Relaxed surfaces of Cs2AgYF6 (Fm-3m)

Miller indices refer to the conventional cell with roughly a = 9.2 Å. A slab's termination, or an adsorbate's site, needn't be the most stable one. Unless it was free, the lattice is the bulk crystal's, which may come from another functional.

A (110) slab (4 Ag, 8 Cs, 24 F and 4 Y atoms), relaxed in r2SCAN+rVV10:
40
Lattice="6.4761 0 0 0 9.1586 0 0 0 29.15" pbc="T T F"
F 1.71 0 8.452
F 4.766 0 8.452
Y 0 0 9.655
Cs 3.238 2.107 9.779
F 0 2.24 9.806
Ag 0 4.579 9.831
F 0 6.918 9.806
Cs 3.238 7.052 9.779
F 1.446 0 11.336
F 5.03 0 11.336
F 1.762 4.579 11.345
F 4.714 4.579 11.345
F 3.238 2.421 12.945
Y 3.238 4.579 12.928
F 3.238 6.738 12.945
Ag 3.238 0 12.963
Cs 0 2.233 12.972
Cs 0 6.926 12.972
F 1.689 4.579 14.426
F 4.787 4.579 14.426
F 1.549 0 14.724
F 4.927 0 14.724
Y 0 0 16.222
F 0 2.158 16.205
Cs 3.238 2.346 16.178
Ag 0 4.579 16.187
Cs 3.238 6.812 16.178
F 0 7 16.205
F 1.476 0 17.804
F 5 0 17.804
F 1.792 4.579 17.814
F 4.684 4.579 17.814
Ag 3.238 0 19.319
F 3.238 2.339 19.344
F 3.238 6.82 19.344
Cs 0 2.473 19.371
Cs 0 6.686 19.371
Y 3.238 4.579 19.495
F 1.528 4.579 20.698
F 4.948 4.579 20.698

A (111) slab (6 Ag, 12 Cs, 36 F and 6 Y atoms), relaxed in r2SCAN+rVV10 with the first 22 atoms held:
60
Lattice="6.4761 0 0 0 11.2169 0 0 0 32.2431" pbc="T T F"
Ag 3.238 1.869 13.478
Ag 0 7.478 13.478
Cs 0 0 14.8
Cs 3.238 5.608 14.8
F 1.528 2.857 14.874
F 4.948 2.857 14.874
F 0 5.503 14.874
F 1.71 8.465 14.874
F 4.766 8.465 14.874
F 3.238 11.112 14.874
Y 0 3.739 16.122
Y 3.238 9.347 16.122
Cs 3.238 1.869 17.443
F 0 1.975 17.369
F 1.528 4.621 17.369
F 4.948 4.621 17.369
Cs 0 7.478 17.443
F 3.238 7.583 17.369
F 1.71 10.23 17.369
F 4.766 10.23 17.369
Ag 0 0 18.765
Ag 3.238 5.608 18.765
Ag 0 3.608 8.805
F 0 1.51 9.295
F 1.671 4.908 9.426
F 4.805 4.908 9.426
Cs 3.238 1.527 9.606
Cs 0 7.616 9.647
F 3.238 7.504 9.824
F 1.598 10.247 9.817
F 4.878 10.247 9.817
Y 3.238 5.627 10.755
Y 0 11.167 10.841
F 3.238 3.715 11.82
F 1.476 1.038 12.035
F 5 1.038 12.035
F 1.701 6.33 12.126
F 4.775 6.33 12.126
Cs 3.238 9.307 12.155
F 0 9.52 12.242
Cs 0 3.753 12.298
Cs 0 3.725 19.945
F 0 9.175 20.001
F 1.701 1.148 20.118
F 4.775 1.148 20.118
Cs 3.238 9.388 20.088
F 1.476 6.44 20.208
F 5 6.44 20.208
F 3.238 3.763 20.423
Y 0 7.528 21.402
Y 3.238 1.851 21.488
F 1.598 8.448 22.426
F 4.878 8.448 22.426
F 3.238 11.191 22.419
Cs 3.238 5.951 22.637
Cs 0 11.079 22.596
F 1.671 2.57 22.818
F 4.805 2.57 22.818
F 0 5.968 22.948
Ag 0 3.87 23.438

A (100) slab (3 Ag, 6 Cs, 18 F and 3 Y atoms), relaxed in r2SCAN+rVV10:
30
Lattice="6.4761 0 0 0 6.4761 0 0 0 30.1179" pbc="T T F"
F 3.238 3.238 8.279
Cs 3.238 0 8.429
Y 3.238 3.238 10.396
Ag 0 0 10.541
F 1.761 1.622 10.485
F 4.715 1.622 10.485
F 1.761 4.854 10.485
F 4.715 4.854 10.485
F 3.238 3.238 12.582
Cs 0 3.238 12.72
Cs 3.238 0 12.801
F 0 0 12.905
Y 0 0 15.059
F 1.523 1.533 15.059
F 4.953 1.533 15.059
Ag 3.238 3.238 15.059
F 1.523 4.944 15.059
F 4.953 4.944 15.059
F 0 0 17.213
Cs 3.238 0 17.317
Cs 0 3.238 17.398
F 3.238 3.238 17.535
Ag 0 0 19.577
F 1.761 1.622 19.633
F 4.715 1.622 19.633
F 1.761 4.854 19.633
F 4.715 4.854 19.633
Y 3.238 3.238 19.722
Cs 3.238 0 21.689
F 3.238 3.238 21.839

A (110) slab (6 Ag, 12 Cs, 36 F and 6 Y atoms), relaxed in r2SCAN+rVV10 with the first 20 atoms held:
60
Lattice="6.4761 0 0 0 9.1586 0 0 0 35.626" pbc="T T F"
F 1.528 0 14.666
F 4.948 0 14.666
Y 0 0 16.194
F 0 2.161 16.194
Cs 3.238 2.29 16.194
Ag 0 4.579 16.194
Cs 3.238 6.869 16.194
F 0 6.998 16.194
F 1.528 0 17.722
F 4.948 0 17.722
F 1.71 4.579 17.904
F 4.766 4.579 17.904
Ag 3.238 0 19.432
Cs 0 2.29 19.432
F 3.238 2.418 19.432
Y 3.238 4.579 19.432
F 3.238 6.74 19.432
Cs 0 6.869 19.432
F 1.71 4.579 20.96
F 4.766 4.579 20.96
F 1.713 0 8.438
F 4.763 0 8.438
Y 0 0 9.636
Cs 3.238 2.109 9.781
F 0 2.242 9.798
Ag 0 4.579 9.842
F 0 6.916 9.798
Cs 3.238 7.05 9.781
F 1.446 0 11.316
F 5.03 0 11.316
F 1.759 4.579 11.367
F 4.717 4.579 11.367
Ag 3.238 0 12.936
Cs 0 2.234 12.961
F 3.238 2.422 12.961
Y 3.238 4.579 12.951
F 3.238 6.737 12.961
Cs 0 6.925 12.961
F 1.701 4.579 14.46
F 4.775 4.579 14.46
F 1.537 0 21.166
F 4.939 0 21.166
Y 0 0 22.675
F 0 2.157 22.665
Cs 3.238 2.345 22.665
Ag 0 4.579 22.69
Cs 3.238 6.813 22.665
F 0 7.001 22.665
F 1.479 0 24.259
F 4.997 0 24.259
F 1.792 4.579 24.31
F 4.684 4.579 24.31
Ag 3.238 0 25.785
F 3.238 2.337 25.829
Cs 0 2.471 25.845
Cs 0 6.688 25.845
F 3.238 6.821 25.829
Y 3.238 4.579 25.99
F 1.525 4.579 27.188
F 4.951 4.579 27.188
